Relaxed surfaces of Ta6Ni16Ge7 (Fm-3m)

Miller indices refer to the conventional cell with roughly a = 11.4 Å. A slab's termination, or an adsorbate's site, needn't be the most stable one. Unless it was free, the lattice is the bulk crystal's, which may come from another functional.

A (111) slab (14 Ge, 32 Ni and 12 Ta atoms), relaxed in r2SCAN with the first 22 atoms held:
58
Lattice="8.0099 0 0 -4.005 6.9368 0 0 0 26.7969" pbc="T T F"
Ge 4.005 0 11.486
Ge -2.002 3.468 11.486
Ge 2.002 3.468 11.486
Ni 4.005 2.312 12.458
Ni 0 3.076 12.574
Ni -1.341 5.399 12.574
Ni 1.341 5.399 12.574
Ta 1.617 0.934 12.807
Ta 6.392 0.934 12.807
Ta 4.005 5.069 12.807
Ni 4.005 0.145 13.99
Ni 2.128 3.396 13.99
Ni 5.882 3.396 13.99
Ni 0 0 14.749
Ge 0 2.312 14.756
Ge 4.005 2.312 14.756
Ni 0 4.625 14.763
Ge -2.002 5.781 14.756
Ge 2.002 5.781 14.756
Ni 2.128 1.229 15.522
Ni 5.882 1.229 15.522
Ni 4.005 4.479 15.522
Ni 0 2.343 7.771
Ni -1.976 5.765 7.771
Ni 1.976 5.765 7.771
Ge 0 4.625 8.035
Ge 2.037 1.176 8.064
Ge 5.973 1.176 8.064
Ge 4.005 4.584 8.064
Ni 4.005 2.312 8.424
Ni 0 0 8.468
Ni -1.889 3.534 9.002
Ni 1.889 3.534 9.002
Ni 0 6.806 9.002
Ta 0 1.839 10.218
Ta -2.412 6.017 10.218
Ta 2.412 6.017 10.218
Ni 2.627 1.516 10.391
Ni 5.383 1.516 10.391
Ni 4.005 3.904 10.391
Ni 0 4.625 10.447
Ta -1.684 3.652 16.708
Ta 1.684 3.652 16.708
Ta 0 6.569 16.708
Ni 0 1.521 16.908
Ni -2.687 6.176 16.908
Ni 2.687 6.176 16.908
Ni 4.005 2.312 17.13
Ge 1.971 1.138 18.218
Ge 6.039 1.138 18.218
Ge 4.005 4.661 18.218
Ni 0 0 18.903
Ta 0 2.973 18.973
Ta -1.43 5.45 18.973
Ta 1.43 5.45 18.973
Ni 4.005 0.722 19.208
Ni 2.628 3.107 19.208
Ni 5.382 3.107 19.208

A (110) slab (21 Ge, 48 Ni and 18 Ta atoms), relaxed in r2SCAN with the first 29 atoms held:
87
Lattice="8.0099 0 0 0 11.3277 0 0 0 25.574" pbc="T T F"
Ni 4.005 3.78 11.455
Ni 4.005 7.548 11.455
Ta 1.617 0 11.732
Ta 6.392 0 11.732
Ni 0 4.337 11.991
Ni 0 6.991 11.991
Ge 2.002 2.832 12.117
Ge 6.007 2.832 12.117
Ge 2.002 8.496 12.117
Ge 6.007 8.496 12.117
Ni 4.005 1.327 12.242
Ni 4.005 10.001 12.242
Ta 2.388 5.664 12.502
Ta 5.622 5.664 12.502
Ni 0 1.884 12.778
Ni 0 9.444 12.778
Ge 0 0 14.119
Ge 4.005 0 14.119
Ni 2.128 1.327 14.119
Ni 5.882 1.327 14.119
Ta 4.005 3.376 14.119
Ni 1.341 3.78 14.119
Ni 6.669 3.78 14.119
Ge 0 5.664 14.119
Ni 1.341 7.548 14.119
Ni 6.669 7.548 14.119
Ta 4.005 7.951 14.119
Ni 2.128 10.001 14.119
Ni 5.882 10.001 14.119
Ni 0 1.576 7.671
Ni 0 9.752 7.671
Ge 2.013 2.816 7.884
Ge 5.997 2.816 7.884
Ge 2.013 8.512 7.884
Ge 5.997 8.512 7.884
Ni 4.005 1.24 8.084
Ta 2.193 5.664 8.063
Ta 5.817 5.664 8.063
Ni 4.005 10.088 8.084
Ni 0 4.261 8.152
Ni 0 7.067 8.152
Ta 1.741 0 8.6
Ta 6.269 0 8.6
Ni 4.005 3.786 8.683
Ni 4.005 7.541 8.683
Ge 0 5.664 10.044
Ni 2.659 1.929 10.08
Ni 5.351 1.929 10.08
Ta 0 2.249 10.084
Ni 1.872 4.314 10.119
Ni 6.138 4.314 10.119
Ge 4.005 5.664 10.133
Ni 1.872 7.014 10.119
Ni 6.138 7.014 10.119
Ta 0 9.079 10.084
Ni 2.659 9.399 10.08
Ni 5.351 9.399 10.08
Ge 4.005 0 10.21
Ni 0 1.945 15.419
Ni 0 9.383 15.419
Ta 2.432 5.664 15.71
Ta 5.578 5.664 15.71
Ni 4.005 1.304 16.027
Ni 4.005 10.024 16.027
Ge 2.062 2.827 16.086
Ge 5.948 2.827 16.086
Ge 2.062 8.501 16.086
Ge 5.948 8.501 16.086
Ni 0 4.388 16.266
Ni 0 6.94 16.266
Ta 1.582 0 16.617
Ta 6.427 0 16.617
Ni 4.005 3.807 16.832
Ni 4.005 7.521 16.832
Ta 0 2.341 17.864
Ta 0 8.986 17.864
Ni 1.894 4.386 17.978
Ni 6.116 4.386 17.978
Ni 1.894 6.942 17.978
Ni 6.116 6.942 17.978
Ni 2.549 1.864 18.105
Ni 5.461 1.864 18.105
Ni 2.549 9.464 18.105
Ni 5.461 9.464 18.105
Ge 4.005 0 18.245
Ge 4.005 5.664 18.258
Ge 0 5.664 18.447

A (331) slab (28 Ge, 64 Ni and 24 Ta atoms), relaxed in r2SCAN with the first 48 atoms held:
116
Lattice="8.0099 0 0 4.005 17.4572 0 0 0 25.7215" pbc="T T F"
Ni 4.005 11.083 10.88
Ni 2.128 2.21 11.044
Ni 5.882 2.21 11.044
Ta 6.392 12.492 11.073
Ta 9.627 12.492 11.073
Ge 4.005 0.919 11.348
Ge 8.01 0.919 11.348
Ge 6.007 9.647 11.348
Ge 10.012 9.647 11.348
Ta 2.388 6.803 11.623
Ta 5.622 6.803 11.623
Ni 6.133 17.084 11.653
Ni 9.887 17.084 11.653
Ni 8.01 8.212 11.816
Ta 8.01 15.09 12.123
Ni 8.01 3.06 12.221
Ni 4.005 8.876 12.21
Ni 5.346 14.697 12.215
Ni 10.674 14.697 12.215
Ni 8.01 5.628 12.425
Ge 2.002 4.135 12.648
Ge 6.007 4.135 12.648
Ge 4.005 12.863 12.648
Ni 4.005 2.641 12.87
Ni 4.005 5.209 13.074
Ni 2.664 11.03 13.08
Ni 5.346 11.03 13.08
Ni 4.005 16.85 13.085
Ta 8.01 10.637 13.172
Ni 4.005 0.058 13.479
Ni 6.133 8.642 13.642
Ni 9.887 8.642 13.642
Ta 1.617 1.467 13.672
Ta 6.392 1.467 13.672
Ge 4.005 7.35 13.947
Ge 8.01 7.35 13.947
Ge 6.007 16.079 13.947
Ge 10.012 16.079 13.947
Ta 6.392 13.234 14.222
Ta 9.627 13.234 14.222
Ni 1.877 6.059 14.251
Ni 6.133 6.059 14.251
Ni 4.005 14.643 14.415
Ta 8.01 4.064 14.722
Ni 2.664 3.671 14.814
Ni 5.346 3.671 14.814
Ni 4.005 9.492 14.82
Ni 8.01 15.308 14.808
Ge 8.01 17.426 7.554
Ni 6.539 15.636 7.907
Ni 9.481 15.636 7.907
Ni 4.005 4.194 7.982
Ta 4.005 15.313 8.248
Ni 8.01 4.586 8.466
Ge 4.005 11.778 8.454
Ge 2.009 3.152 8.595
Ge 6.001 3.152 8.595
Ge 8.01 11.902 8.636
Ni 5.867 13.208 8.578
Ni 10.153 13.208 8.578
Ta 2.6 6.122 8.952
Ta 5.41 6.122 8.952
Ta 1.606 0.267 9.097
Ta 6.404 0.267 9.097
Ni 4.005 1.787 9.091
Ni 5.933 10.726 9.162
Ni 10.087 10.726 9.162
Ni 8.01 2.347 9.492
Ni 6.589 8.332 9.509
Ni 9.43 8.332 9.509
Ni 8.01 14.051 9.526
Ta 4.005 8.743 9.597
Ge 8.01 6.494 9.915
Ni 8.01 16.643 9.88
Ge 6.064 15.135 10.089
Ge 9.956 15.135 10.089
Ni 4.005 13.58 10.253
Ni 1.322 4.531 10.488
Ni 6.688 4.531 10.488
Ni 8.01 10.454 10.505
Ta 4.005 4.133 10.583
Ni 4.005 16.14 10.6
Ni 4.005 12.092 15.025
Ge 4.005 1.804 15.141
Ge 6.078 10.554 15.2
Ge 9.942 10.554 15.2
Ni 8.01 8.982 15.605
Ni 8.01 11.655 15.73
Ta 4.005 17.196 15.723
Ni 6.666 17.442 15.672
Ni 9.354 17.442 15.672
Ni 4.005 5.799 15.754
Ni 8.01 6.398 16.134
Ta 2.377 7.912 16.169
Ta 5.633 7.912 16.169
Ni 5.881 15.081 16.246
Ni 10.139 15.081 16.246
Ta 1.771 2.229 16.701
Ta 6.239 2.229 16.701
Ge 1.984 5.123 16.714
Ge 6.026 5.123 16.714
Ni 5.902 12.459 16.691
Ni 10.118 12.459 16.691
Ge 8.01 13.78 16.697
Ge 4.005 13.78 16.815
Ni 4.005 3.526 16.917
Ta 4.005 10.407 17.052
Ni 8.01 3.885 17.283
Ni 8.01 16.033 17.297
Ni 6.499 9.93 17.37
Ni 9.521 9.93 17.37
Ni 4.005 1.126 17.52
Ni 4.005 15.946 17.811
Ge 6.05 17.118 17.943
Ge 9.97 17.118 17.943
Ni 8.01 1.018 17.952

A (100) slab (14 Ge, 32 Ni and 12 Ta atoms), relaxed in r2SCAN:
58
Lattice="8.0099 0 0 0 8.0099 0 0 0 26.2277" pbc="T T F"
Ge 5.812 2.198 7.567
Ge 2.198 5.812 7.567
Ni 3.716 1.469 8.39
Ni 1.469 3.716 8.39
Ni 6.541 4.294 8.39
Ni 4.294 6.541 8.39
Ta 4.005 4.005 8.735
Ni 5.988 0.213 8.944
Ni 7.797 2.022 8.944
Ni 0.213 5.988 8.944
Ni 2.022 7.797 8.944
Ge 0 0 10.066
Ge 4.005 0 10.215
Ge 0 4.005 10.215
Ta 2.311 2.311 10.325
Ta 5.699 5.699 10.325
Ta 5.609 2.401 10.381
Ta 2.401 5.609 10.381
Ni 6.195 0.002 11.634
Ni 8.008 1.815 11.634
Ni 0.002 6.195 11.634
Ni 1.815 8.008 11.634
Ni 3.999 1.293 12.148
Ni 1.293 3.999 12.148
Ni 6.717 4.011 12.148
Ni 4.011 6.717 12.148
Ta 4.005 4.005 12.451
Ge 2.001 2.001 13.113
Ge 6.006 2.004 13.115
Ge 2.004 6.006 13.115
Ge 6.009 6.009 13.113
Ta 0 0 13.777
Ni 5.298 0.006 14.08
Ni 8.004 2.712 14.08
Ni 0.006 5.298 14.08
Ni 2.712 8.004 14.08
Ni 4.003 2.19 14.594
Ni 2.19 4.003 14.594
Ni 5.82 4.007 14.594
Ni 4.007 5.82 14.594
Ta 1.604 1.604 15.847
Ta 6.406 6.406 15.847
Ta 6.316 1.694 15.903
Ta 1.694 6.316 15.903
Ge 4.005 0 16.012
Ge 0 4.005 16.012
Ge 4.005 4.005 16.162
Ni 3.792 1.983 17.284
Ni 1.983 3.792 17.284
Ni 6.027 4.218 17.284
Ni 4.218 6.027 17.284
Ta 0 0 17.493
Ni 5.474 0.289 17.838
Ni 7.721 2.536 17.838
Ni 0.289 5.474 17.838
Ni 2.536 7.721 17.838
Ge 1.807 1.807 18.661
Ge 6.203 6.203 18.661
